Relaxed structures: Pm-3m SrMg(100) on P-6m2 MoP(10-11)

4 cells of SrMg(100) on 5 of MoP(10-11), with [001] along [10-1-2]; the film is strained by +1.3% and −3.4% in the plane and +1.0% along its normal. The learned potential PET-MAD placed the film on the substrate, for up to three pairs of terminations. DFT then relaxed up to 6 Å on each side of the interface, with the rest of the substrate held and the rest of the film rigid, and the same atoms of each slab alone.

The interface (12 Mg, 30 Mo, 30 P and 12 Sr atoms), relaxed in r2SCAN+rVV10:
84
Lattice="0 8.4695 0 -8.073 4.2347 0 0 0 35.84" pbc="T T F"
P -0.002 1.174 6.596
P -4.846 5.409 6.596
P -1.617 5.409 6.596
P -6.461 9.643 6.596
P -3.232 9.643 6.596
Mo -6.46 3.618 7.106
Mo -3.231 3.618 7.106
Mo -0.002 3.618 7.106
Mo -4.846 7.853 7.106
Mo -1.617 7.853 7.106
P -4.847 2.971 8.736
P -1.617 2.971 8.736
P -6.461 7.205 8.736
P -3.232 7.205 8.736
P -0.003 7.205 8.736
Mo -0.002 1.138 9.097
Mo -4.846 5.373 9.097
Mo -1.617 5.373 9.097
Mo -6.46 9.608 9.097
Mo -3.231 9.608 9.097
P -6.461 4.771 10.829
P -3.232 4.771 10.829
P -0.003 4.771 10.829
P -4.847 9.005 10.829
P -1.617 9.005 10.829
Mo -4.845 2.959 11.187
Mo -1.616 2.959 11.187
Mo -6.46 7.194 11.187
Mo -3.23 7.194 11.187
Mo -0.001 7.194 11.187
P -3.236 2.365 12.943
P 0.001 2.365 12.943
P -4.849 6.606 12.949
P -1.618 6.606 12.931
P -6.458 10.841 12.948
Mo -6.46 4.788 13.27
Mo -3.235 4.791 13.258
Mo 0 4.792 13.259
Mo -4.847 9.021 13.271
Mo -1.618 9.025 13.272
P -1.619 4.144 14.971
P -4.842 4.165 15.016
P -6.469 8.403 15.017
P -3.233 8.41 15.033
P -0.006 8.41 15.033
Mo -3.231 2.366 15.361
Mo 0 2.366 15.362
Mo -4.84 6.606 15.381
Mo -1.616 6.596 15.353
Mo -6.466 10.844 15.381
Mo -1.615 4.098 17.282
P -6.465 5.939 17.259
P -3.142 5.949 17.265
P -0.09 5.949 17.268
P -4.845 10.175 17.262
Mo -4.816 4.17 17.357
Mo -6.49 8.406 17.356
Mo -3.195 8.405 17.378
Mo -0.037 8.403 17.38
P -1.615 1.695 17.451
Mg -4.715 6.749 19.017
Mg -6.595 10.978 19.034
Mg -3.413 2.615 19.233
Mg -7.898 6.861 19.233
Sr -1.629 5.362 20.12
Sr -1.611 8.757 20.632
Sr -5.821 4.678 21.268
Sr -5.49 8.894 21.277
Mg -3.249 2.786 22.684
Mg -0.025 2.818 22.657
Mg -7.876 10.848 22.935
Mg -3.401 6.625 22.95
Sr -5.639 4.676 25.127
Sr -1.602 4.676 25.127
Sr -5.639 8.91 25.127
Sr -1.602 8.91 25.127
Mg -3.624 2.553 27.226
Mg -7.66 6.788 27.226
Mg -3.624 6.788 27.226
Mg -7.66 11.023 27.226
Sr -5.643 4.673 29.321
Sr -1.607 4.673 29.321
Sr -5.643 8.908 29.321
Sr -1.607 8.908 29.321

The strained slab of Pm-3m SrMg(100) alone (12 Mg and 12 Sr atoms), relaxed in r2SCAN+rVV10:
24
Lattice="0 8.4695 0 -8.073 4.2347 0 0 0 24" pbc="T T F"
Mg -0.154 1.967 6.679
Mg -3.047 7.254 6.676
Mg -3.321 2.129 6.782
Mg -7.953 11.324 6.781
Sr -5.587 4.626 8.69
Sr -5.688 8.826 8.69
Sr -1.601 4.61 8.893
Sr -1.6 8.843 9.199
Mg -3.753 2.541 10.96
Mg -3.734 6.676 10.982
Mg -7.54 6.776 10.981
Mg -7.52 10.911 10.961
Sr -5.636 4.609 13.053
Sr -1.6 4.609 13.053
Sr -5.636 8.843 13.053
Sr -1.6 8.843 13.053
Mg -3.621 2.486 15.152
Mg -7.658 6.721 15.152
Mg -3.621 6.721 15.152
Mg -7.658 10.956 15.152
Sr -5.641 4.606 17.247
Sr -1.604 4.606 17.247
Sr -5.641 8.84 17.247
Sr -1.604 8.84 17.247

The interface (12 Mg, 30 Mo, 30 P and 12 Sr atoms), relaxed in r2SCAN+rVV10:
84
Lattice="0 8.4695 0 -8.073 4.2347 0 0 0 38.4" pbc="T T F"
P -0.002 1.174 7.254
P -4.846 5.409 7.254
P -1.617 5.409 7.254
P -6.461 9.643 7.254
P -3.232 9.643 7.254
Mo -6.46 3.618 7.764
Mo -3.231 3.618 7.764
Mo -0.002 3.618 7.764
Mo -4.846 7.853 7.764
Mo -1.617 7.853 7.764
P -4.847 2.971 9.394
P -1.617 2.971 9.394
P -6.461 7.205 9.394
P -3.232 7.205 9.394
P -0.003 7.205 9.394
Mo -0.002 1.138 9.755
Mo -4.846 5.373 9.755
Mo -1.617 5.373 9.755
Mo -6.46 9.608 9.755
Mo -3.231 9.608 9.755
P -6.461 4.771 11.487
P -3.232 4.771 11.487
P -0.003 4.771 11.487
P -4.847 9.005 11.487
P -1.617 9.005 11.487
Mo -4.845 2.959 11.845
Mo -1.616 2.959 11.845
Mo -6.46 7.194 11.845
Mo -3.23 7.194 11.845
Mo -0.001 7.194 11.845
P -3.235 2.365 13.602
P -0.004 2.37 13.611
P -4.847 6.601 13.601
P -1.617 6.599 13.595
P -6.465 10.833 13.596
Mo -6.463 4.788 13.925
Mo -3.23 4.788 13.928
Mo -0.006 4.789 13.93
Mo -4.854 9.023 13.926
Mo -1.618 9.024 13.925
P -4.85 4.173 15.664
P -1.618 4.162 15.694
P -6.464 8.398 15.695
P -3.234 8.411 15.664
P -0.006 8.423 15.664
Mo -3.233 2.377 16.029
Mo -0.001 2.387 16.046
Mo -4.841 6.611 16.028
Mo -1.614 6.601 16.016
Mo -6.463 10.836 16.018
P -3.229 5.945 17.921
P -0.001 5.945 17.881
P -4.844 10.181 17.918
Mo -4.879 4.141 17.975
Mo -1.635 4.145 18.022
Mo -6.443 8.382 18.024
Mo -3.196 8.375 17.975
Mo -8.072 12.624 17.975
P -1.633 1.728 18.074
P -6.445 5.964 18.076
Sr -3.829 2.227 20.586
Sr -0.015 2.264 20.565
Sr -4.29 6.473 20.572
Sr -0.026 6.423 20.732
Mg -2.085 4.39 22.83
Mg -6.04 8.637 22.834
Mg -6.04 4.259 22.859
Mg -2.071 8.505 22.867
Sr -0.024 2.207 24.832
Sr -4.044 2.204 24.897
Sr -4.081 6.439 24.887
Sr -0.026 6.435 24.91
Mg -6.082 4.316 26.947
Mg -2.046 4.316 26.947
Mg -6.082 8.55 26.947
Mg -2.046 8.55 26.947
Sr -4.068 2.194 29.063
Sr -0.031 2.194 29.063
Sr -4.068 6.429 29.063
Sr -0.031 6.429 29.063
Mg -6.086 4.311 31.146
Mg -2.05 4.311 31.146
Mg -6.086 8.546 31.146
Mg -2.05 8.546 31.146

The strained slab of Pm-3m SrMg(100) alone (12 Mg and 12 Sr atoms), relaxed in r2SCAN+rVV10:
24
Lattice="0 8.4695 0 -8.073 4.2347 0 0 0 24" pbc="T T F"
Sr -4.055 2.185 6.767
Sr -0.025 2.188 6.765
Sr -4.057 6.419 6.753
Sr -0.015 6.423 6.764
Mg -6.066 4.303 8.85
Mg -2.037 8.525 8.85
Mg -2.04 4.308 8.852
Mg -6.068 8.525 8.853
Sr -4.057 2.181 10.945
Sr -0.023 2.184 10.945
Sr -0.016 6.422 10.947
Sr -4.058 6.418 10.951
Mg -6.073 4.302 13.047
Mg -2.037 4.302 13.047
Mg -6.073 8.537 13.047
Mg -2.037 8.537 13.047
Sr -4.059 2.18 15.164
Sr -0.022 2.18 15.164
Sr -4.059 6.415 15.164
Sr -0.022 6.415 15.164
Mg -6.078 4.297 17.247
Mg -2.041 4.297 17.247
Mg -6.078 8.532 17.247
Mg -2.041 8.532 17.247
